Relaxed surfaces of FePd8 (I4/mmm)

Miller indices refer to the conventional cell with roughly a = 8.2 Å, c = 3.9 Å. A slab's termination, or an adsorbate's site, needn't be the most stable one. Unless it was free, the lattice is the bulk crystal's, which may come from another functional.

A (301) slab (5 Fe and 40 Pd atoms, net moment 30.9 μB), relaxed in r2SCAN:
45
Lattice="8.2476 0 0 4.1238 7.1401 0 0 0 23.3119" pbc="T T F"
Pd 6.892 5.592 7.139
Pd 9.603 5.592 7.139
Pd 1.414 0.792 7.181
Pd 6.834 0.792 7.181
Pd 2.786 3.156 7.171
Pd 5.462 3.156 7.171
Pd 8.248 3.182 7.183
Pd 4.124 5.53 7.19
Fe 4.124 0.778 7.372
Fe 4.124 3.976 9.347
Pd 2.77 1.617 9.401
Pd 5.478 1.617 9.401
Pd 6.837 3.967 9.417
Pd 9.658 3.967 9.417
Pd 5.469 6.331 9.436
Pd 8.248 6.35 9.397
Pd 11.027 6.331 9.436
Pd 8.248 1.573 9.468
Pd 4.124 2.405 11.624
Pd 2.783 4.775 11.615
Pd 5.465 4.775 11.615
Fe 0 0 11.656
Pd 2.713 0 11.656
Pd 5.535 0 11.656
Pd 6.906 2.365 11.697
Pd 9.589 2.365 11.697
Pd 8.248 4.735 11.688
Pd 4.124 5.567 13.844
Pd 1.345 0.809 13.876
Pd 4.124 0.79 13.915
Pd 6.903 0.809 13.876
Pd 2.713 3.173 13.895
Pd 5.535 3.173 13.895
Pd 6.894 5.523 13.911
Pd 9.601 5.523 13.911
Fe 8.248 3.164 13.965
Fe 8.248 6.363 15.939
Pd 8.248 1.61 16.122
Pd 4.124 3.958 16.129
Pd 6.91 3.984 16.141
Pd 9.586 3.984 16.141
Pd 5.538 6.348 16.131
Pd 10.958 6.348 16.131
Pd 2.769 1.548 16.173
Pd 5.479 1.548 16.173

A (110) slab (2 Fe and 16 Pd atoms, net moment 12.4 μB), relaxed in r2SCAN:
18
Lattice="3.8859 0 0 1.943 5.8319 0 0 0 23.9526" pbc="T T F"
Pd 1.943 0 7.177
Pd 3.886 1.908 7.181
Pd 1.943 3.924 7.181
Fe 0 0 9.031
Pd 1.943 1.905 9.068
Pd 3.886 3.927 9.068
Pd 1.943 0 10.958
Pd 3.886 1.916 10.985
Pd 1.943 3.916 10.985
Pd 0 0 12.995
Pd 1.943 1.916 12.967
Pd 3.886 3.916 12.967
Fe 1.943 0 14.922
Pd 3.886 1.905 14.885
Pd 1.943 3.927 14.885
Pd 0 0 16.776
Pd 1.943 1.908 16.771
Pd 3.886 3.924 16.771

A (411) slab (6 Fe and 48 Pd atoms, net moment 37.7 μB), relaxed in r2SCAN:
54
Lattice="8.2455 0 0 1.3779 9.0125 0 0 0 24.3439" pbc="T T F"
Pd 1.348 2.172 7.236
Pd 6.871 2.181 7.247
Pd 4.157 2.217 7.263
Pd 4.103 8.964 7.732
Pd 6.912 8.962 7.736
Fe 0.018 0.022 7.957
Pd 2.72 6.738 8.284
Pd 5.492 6.707 8.333
Pd 8.275 6.727 8.331
Pd 1.385 4.415 8.877
Pd 4.112 4.399 8.861
Pd 6.853 4.39 8.863
Fe 5.489 2.096 9.481
Pd 8.209 2.111 9.539
Pd 2.772 2.146 9.556
Pd 2.752 8.799 10.099
Pd 5.522 8.832 10.108
Pd 8.235 8.827 10.088
Pd 1.385 6.458 10.724
Pd 4.109 6.45 10.704
Pd 6.883 6.486 10.745
Pd 5.465 4.167 11.223
Fe 2.75 4.2 11.252
Pd 8.28 4.227 11.297
Pd 4.129 1.917 11.835
Pd 1.392 1.918 11.877
Pd 6.844 1.893 11.851
Pd 1.363 8.559 12.467
Pd 4.157 8.584 12.493
Pd 6.872 8.56 12.509
Pd 2.721 6.25 13.047
Pd 5.536 6.31 13.121
Fe 8.251 6.278 13.092
Pd 1.371 4.019 13.62
Pd 4.118 3.991 13.599
Pd 6.893 4.027 13.639
Pd 5.48 1.645 14.236
Pd 8.249 1.679 14.245
Pd 2.766 1.651 14.255
Pd 8.23 8.331 14.788
Pd 2.792 8.366 14.805
Fe 5.513 8.381 14.863
Pd 1.371 6.063 15.467
Pd 4.148 6.087 15.481
Pd 6.889 6.079 15.483
Pd 2.726 3.751 16.013
Pd 5.509 3.771 16.011
Pd 8.281 3.739 16.06
Fe 1.36 1.443 16.387
Pd 4.089 1.515 16.608
Pd 6.898 1.513 16.612
Pd 1.408 8.306 17.108
Pd 4.131 8.296 17.097
Pd 6.844 8.261 17.081

A (211) slab (4 Fe and 32 Pd atoms, net moment 25.5 μB), relaxed in r2SCAN:
36
Lattice="6.1471 0 0 -1.8424 8.037 0 0 0 24.1325" pbc="T T F"
Pd 1.703 4.666 7.225
Pd 2.397 1.971 7.271
Pd 1.15 7.29 7.256
Pd -0.05 2.839 8.026
Pd 0.581 0.106 8.089
Fe -0.55 5.502 8.24
Pd 4.344 0.979 8.94
Pd 3.736 3.703 8.872
Pd 3.136 6.339 8.873
Pd 1.233 4.509 9.842
Pd 1.834 1.813 9.873
Pd 0.596 7.194 9.85
Fe 6.126 0 10.698
Pd 4.898 5.388 10.703
Pd 5.521 2.648 10.751
Pd 3.741 0.86 11.643
Pd 2.488 6.227 11.612
Pd 3.099 3.508 11.659
Pd 1.178 1.677 12.49
Pd 0.588 4.347 12.52
Pd -0.023 7.065 12.473
Fe 4.939 2.537 13.435
Pd 4.325 5.186 13.43
Pd 3.702 7.926 13.382
Pd 3.085 0.724 14.26
Pd 2.481 3.38 14.282
Pd 1.844 6.065 14.29
Pd 0.575 1.557 15.192
Pd -0.06 4.235 15.259
Pd -0.66 6.871 15.261
Fe 3.626 5.071 15.892
Pd 4.338 2.431 16.044
Pd 3.127 7.735 16.107
Pd 2.522 0.565 16.862
Pd 1.926 3.283 16.877
Pd 1.373 5.907 16.907

A (101) slab (3 Fe and 24 Pd atoms, net moment 19 μB), relaxed in r2SCAN with the first 9 atoms held:
27
Lattice="6.1471 0 0 0.6141 6.1163 0 0 0 23.6683" pbc="T T F"
Pd 1.822 1.648 10.655
Pd 6.147 3.748 10.682
Pd 4.343 5.742 10.682
Pd 5.533 1.257 11.828
Pd 1.804 5.38 11.828
Pd 3.711 3.357 11.856
Pd 3.097 0.903 13.013
Pd 1.208 2.991 13.013
Fe 5.533 5.005 13.013
Pd 4.92 0.7 7.279
Pd 3.044 2.754 7.254
Pd 1.188 4.825 7.279
Pd 2.403 0.35 8.294
Pd 0.588 2.356 8.294
Pd 4.894 4.427 8.329
Pd 4.328 2.017 9.531
Pd 2.439 4.105 9.531
Fe 6.76 6.115 9.464
Pd 0.584 0.528 14.168
Pd 4.924 2.616 14.165
Pd 3.094 4.638 14.165
Pd 4.32 0.16 15.405
Pd 0.591 4.282 15.405
Pd 2.504 2.265 15.469
Fe 4.327 3.915 16.212
Pd 6.091 1.896 16.473
Pd 2.495 5.871 16.473

A (001) slab (6 Fe and 48 Pd atoms, net moment 36.6 μB), relaxed in r2SCAN:
54
Lattice="8.2476 0 0 0 8.2476 0 0 0 23.9948" pbc="T T F"
Pd 2.643 0 7.145
Pd 5.604 0 7.145
Pd 0 2.643 7.145
Pd 0 5.604 7.145
Pd 2.776 2.776 7.161
Pd 5.471 2.776 7.161
Pd 2.776 5.471 7.161
Pd 5.471 5.471 7.161
Fe 0 0 7.402
Fe 4.124 4.124 9.017
Pd 1.363 1.363 9.106
Pd 4.124 1.402 9.075
Pd 6.885 1.363 9.106
Pd 1.402 4.124 9.075
Pd 6.845 4.124 9.075
Pd 4.124 6.845 9.075
Pd 1.363 6.885 9.106
Pd 6.885 6.885 9.106
Fe 0 0 11.012
Pd 2.721 0 11.027
Pd 5.527 0 11.027
Pd 0 2.721 11.027
Pd 2.785 2.785 11.031
Pd 5.462 2.785 11.031
Pd 0 5.527 11.027
Pd 2.785 5.462 11.031
Pd 5.462 5.462 11.031
Pd 1.338 1.338 12.964
Pd 6.909 1.338 12.964
Pd 4.124 1.403 12.968
Pd 1.403 4.124 12.968
Fe 4.124 4.124 12.983
Pd 6.844 4.124 12.968
Pd 4.124 6.844 12.968
Pd 1.338 6.909 12.964
Pd 6.909 6.909 12.964
Pd 2.722 0 14.92
Pd 5.526 0 14.92
Pd 0 2.722 14.92
Pd 2.761 2.761 14.889
Pd 5.486 2.761 14.889
Pd 0 5.526 14.92
Pd 2.761 5.486 14.889
Pd 5.486 5.486 14.889
Fe 0 0 14.978
Fe 4.124 4.124 16.592
Pd 1.347 1.347 16.834
Pd 6.9 1.347 16.834
Pd 1.347 6.9 16.834
Pd 6.9 6.9 16.834
Pd 4.124 1.48 16.85
Pd 1.48 4.124 16.85
Pd 6.767 4.124 16.85
Pd 4.124 6.767 16.85

A (112) slab (6 Fe and 48 Pd atoms, net moment 37.2 μB), relaxed in r2SCAN:
54
Lattice="6.1471 0 0 0 11.6639 0 0 0 24.7107" pbc="T T F"
Pd 4.457 1.81 7.213
Pd 4.457 9.854 7.213
Pd 4.355 5.832 7.309
Pd 6.131 3.894 7.799
Pd 6.131 7.77 7.799
Fe 6.091 0 8.014
Pd 1.768 1.846 8.296
Pd 1.78 5.832 8.322
Pd 1.768 9.818 8.296
Pd 3.649 3.839 8.935
Pd 3.649 7.825 8.935
Pd 3.665 0 9.008
Fe 5.551 5.832 9.538
Pd 5.528 1.903 9.654
Pd 5.528 9.761 9.654
Pd 1.221 3.894 10.183
Pd 1.221 7.77 10.183
Pd 1.203 0 10.25
Pd 3.085 1.911 10.841
Pd 3.127 5.832 10.762
Pd 3.085 9.753 10.841
Pd 4.917 3.938 11.418
Pd 4.917 7.726 11.418
Fe 4.908 0 11.471
Pd 0.579 5.832 11.992
Pd 0.59 1.916 12.074
Pd 0.59 9.748 12.074
Pd 2.486 3.916 12.637
Pd 2.486 7.748 12.637
Pd 2.498 0 12.719
Fe 4.316 5.832 13.239
Pd 4.307 1.894 13.293
Pd 4.307 9.77 13.293
Pd 6.096 0 13.949
Pd 6.139 3.921 13.87
Pd 6.139 7.743 13.87
Pd 1.855 1.938 14.527
Pd 1.874 5.832 14.461
Pd 1.855 9.726 14.527
Pd 3.696 3.929 15.057
Pd 3.696 7.735 15.057
Fe 3.673 0 15.173
Pd 5.559 5.832 15.703
Pd 5.575 1.993 15.775
Pd 5.575 9.671 15.775
Pd 1.297 0 16.389
Pd 1.308 3.986 16.415
Pd 1.308 7.678 16.415
Fe 3.133 5.832 16.697
Pd 3.093 1.938 16.911
Pd 3.093 9.726 16.911
Pd 4.869 0 17.401
Pd 4.767 4.022 17.498
Pd 4.767 7.642 17.498

A (101) slab (6 Fe and 48 Pd atoms, net moment 37.2 μB), relaxed in r2SCAN:
54
Lattice="8.2476 0 0 0 9.1172 0 0 0 24.8258" pbc="T T F"
Pd 2.645 9.095 7.25
Pd 5.603 9.095 7.25
Fe 0 0.057 7.526
Pd 1.341 2.101 8.322
Pd 4.124 2.066 8.307
Pd 6.906 2.101 8.322
Pd 0 6.747 8.323
Pd 2.776 6.638 8.388
Pd 5.472 6.638 8.388
Pd 0 4.175 9.406
Pd 2.771 4.189 9.39
Pd 5.477 4.189 9.39
Pd 1.367 8.74 9.58
Pd 4.124 8.678 9.568
Pd 6.88 8.74 9.58
Fe 0 1.706 10.594
Pd 2.728 1.684 10.648
Pd 5.519 1.684 10.648
Fe 4.124 6.215 10.649
Pd 1.413 6.192 10.686
Pd 6.834 6.192 10.686
Pd 1.342 3.71 11.793
Pd 6.905 3.71 11.793
Pd 4.124 3.8 11.765
Pd 2.788 8.246 11.896
Pd 5.459 8.246 11.896
Pd 0 8.281 11.858
Pd 1.336 1.281 12.93
Pd 6.912 1.281 12.93
Pd 4.124 1.246 12.967
Pd 2.781 5.818 13.033
Pd 5.466 5.818 13.033
Pd 0 5.727 13.061
Pd 2.711 3.335 14.14
Pd 5.537 3.335 14.14
Fe 0 3.312 14.177
Pd 1.396 7.844 14.178
Fe 4.124 7.821 14.232
Pd 6.852 7.844 14.178
Pd 2.757 0.787 15.246
Pd 5.491 0.787 15.246
Pd 0 0.85 15.258
Pd 1.353 5.339 15.436
Pd 6.895 5.339 15.436
Pd 4.124 5.352 15.42
Pd 1.348 2.89 16.438
Pd 6.899 2.89 16.438
Pd 4.124 2.781 16.503
Pd 2.782 7.426 16.503
Pd 5.465 7.426 16.503
Pd 0 7.461 16.519
Fe 4.124 0.353 17.299
Pd 1.479 0.432 17.576
Pd 6.769 0.432 17.576

A (100) slab (3 Fe and 24 Pd atoms, net moment 19 μB), relaxed in r2SCAN:
27
Lattice="3.8859 0 0 0 8.2476 0 0 0 25.3437" pbc="T T F"
Pd 0 0 7.246
Pd 0 2.805 7.244
Pd 0 5.442 7.244
Pd 1.943 1.403 8.534
Pd 1.943 6.845 8.534
Fe 1.943 4.124 8.558
Pd 0 2.775 9.885
Pd 0 5.473 9.885
Pd 0 0 9.972
Pd 1.943 1.345 11.336
Pd 1.943 4.124 11.268
Pd 1.943 6.903 11.336
Fe 0 0 12.672
Pd 0 2.718 12.672
Pd 0 5.529 12.672
Pd 1.943 1.345 14.007
Pd 1.943 6.903 14.007
Pd 1.943 4.124 14.076
Pd 0 0 15.372
Pd 0 2.775 15.459
Pd 0 5.473 15.459
Pd 1.943 1.403 16.81
Fe 1.943 4.124 16.786
Pd 1.943 6.845 16.81
Pd 0 0 18.097
Pd 0 2.805 18.1
Pd 0 5.442 18.1

A (111) slab (7 Fe and 56 Pd atoms, net moment 44.4 μB), relaxed in r2SCAN with the first 21 atoms held:
63
Lattice="9.1172 0 0 -1.6562 8.9655 0 0 0 25.0462" pbc="T T F"
Pd 2.902 2.674 10.887
Pd 5.359 5.626 10.887
Pd -1.268 8.643 10.876
Fe 7.461 1.378 11.439
Pd 0.858 4.4 11.439
Pd 3.29 7.322 11.439
Pd 2.902 0.083 11.991
Pd 5.417 3.079 12.001
Pd 7.907 6.096 11.991
Pd 0.8 1.832 12.503
Pd 3.29 4.849 12.493
Pd 5.805 7.846 12.503
Pd 5.417 0.606 13.056
Pd 7.849 3.529 13.056
Fe 1.246 6.55 13.056
Pd 3.348 2.303 13.608
Pd 5.805 5.255 13.608
Pd -0.798 8.251 13.618
Pd 7.849 1.055 14.11
Pd 1.246 4.052 14.12
Pd 3.703 7.004 14.12
Pd 0.043 2.305 7.235
Pd 5.202 8.505 7.235
Pd 2.473 5.529 7.3
Pd 4.584 1.278 7.743
Pd 7.037 4.226 7.743
Pd 0.338 7.306 7.691
Pd 2.479 3.012 8.204
Pd 4.95 5.981 8.204
Fe 0 0 8.342
Pd 0.396 4.704 8.733
Pd 2.907 7.722 8.733
Pd 7.037 1.731 8.787
Pd 2.431 0.48 9.206
Pd 4.909 3.502 9.237
Pd 7.431 6.488 9.206
Fe 2.901 5.173 9.78
Pd 0.374 2.169 9.856
Pd 5.396 8.204 9.856
Pd 4.984 0.934 10.391
Pd 7.448 3.895 10.391
Pd 0.862 6.87 10.355
Fe 5.822 2.742 14.687
Pd -0.781 5.776 14.664
Pd 1.639 8.684 14.664
Pd 1.241 1.469 15.213
Pd 3.785 4.437 15.174
Pd 6.242 7.478 15.213
Pd 1.696 6.176 15.747
Pd 5.791 0.215 15.773
Pd 8.301 3.232 15.773
Fe -0.379 7.902 16.234
Pd 3.726 1.908 16.371
Pd 6.262 4.955 16.371
Pd 8.244 0.727 16.817
Pd 1.727 3.665 16.887
Pd 4.171 6.602 16.887
Pd 6.171 2.452 17.247
Pd -0.338 5.467 17.301
Pd 2.023 8.305 17.301
Fe 4.185 4.105 17.529
Pd 1.571 0.926 17.797
Pd 6.836 7.253 17.797
